Relaxed structures: antimonene on GaSe

In the stack, the two sheets are strained by up to about 3% to share a cell.

The stack (Ga32Sb26Se32), relaxed in r2SCAN+rVV10:
90
Lattice="14.8428 0 0 -7.4214 12.8542 0 0 0 24.1446" pbc="T T F"
Se 0.001 2.143 6.983
Se 3.712 2.142 6.985
Se 7.421 2.142 6.986
Se 11.132 2.144 6.984
Se -1.854 5.357 6.985
Se 1.856 5.356 6.985
Se 5.566 5.356 6.987
Se 9.277 5.357 6.986
Se -3.71 8.569 6.985
Se 0 8.57 6.985
Se 3.71 8.569 6.986
Se 7.421 8.569 6.986
Se -5.565 11.782 6.984
Se -1.855 11.782 6.985
Se 1.854 11.783 6.985
Se 5.565 11.783 6.983
Ga 0 -0.001 8.162
Ga 7.421 0 8.166
Ga 11.131 0.001 8.163
Ga -1.854 3.214 8.163
Ga 1.856 3.213 8.164
Ga 5.566 3.213 8.166
Ga 9.277 3.214 8.165
Ga -3.709 6.427 8.166
Ga 0.001 6.428 8.165
Ga 3.71 6.428 8.166
Ga 7.422 6.427 8.166
Ga -5.566 9.64 8.165
Ga -1.855 9.64 8.166
Ga 1.854 9.642 8.166
Ga 5.565 9.641 8.164
Ga -3.711 12.852 8.165
Ga 7.42 0.002 10.597
Ga 11.128 0.003 10.588
Ga -1.854 3.216 10.586
Ga 1.86 3.214 10.59
Ga 5.567 3.214 10.598
Ga 9.275 3.217 10.595
Ga -3.711 6.428 10.596
Ga 0.003 6.428 10.595
Ga 3.712 6.427 10.598
Ga 7.42 6.426 10.599
Ga -1.855 9.64 10.598
Ga 1.854 9.641 10.596
Ga 5.563 9.638 10.592
Ga 9.275 9.636 10.593
Ga -3.71 12.852 10.593
Ga 7.421 12.852 10.583
Se 0.004 2.137 11.758
Se 3.711 2.134 11.777
Se 7.424 2.144 11.783
Se 11.138 2.149 11.766
Se -1.847 5.355 11.775
Se 1.859 5.351 11.779
Se 5.565 5.354 11.787
Se 9.28 5.359 11.784
Se -3.712 8.568 11.783
Se 0.001 8.57 11.784
Se 3.707 8.573 11.781
Se 7.415 8.571 11.78
Se -5.573 11.778 11.768
Se -1.857 11.781 11.783
Se 1.855 11.79 11.777
Se 5.56 11.789 11.761
Sb 6.591 0.501 15.516
Sb 10.58 1.482 15.527
Sb -0.265 2.482 15.535
Sb 3.736 3.473 15.519
Sb 7.728 4.454 15.514
Sb -3.124 5.445 15.521
Sb 0.877 6.435 15.517
Sb 4.881 7.418 15.516
Sb 8.878 8.408 15.518
Sb -1.973 9.4 15.513
Sb 2.024 10.381 15.517
Sb 6.025 11.37 15.532
Sb -4.821 12.371 15.525
Sb 0.314 0.17 17.142
Sb 4.311 1.165 17.138
Sb 8.297 2.149 17.138
Sb 12.291 3.138 17.141
Sb 1.453 4.131 17.139
Sb 5.45 5.115 17.139
Sb 9.439 6.101 17.138
Sb -1.406 7.093 17.134
Sb 2.596 8.078 17.135
Sb 6.594 9.061 17.139
Sb -4.254 10.058 17.135
Sb -0.26 11.046 17.133
Sb 3.734 12.03 17.139
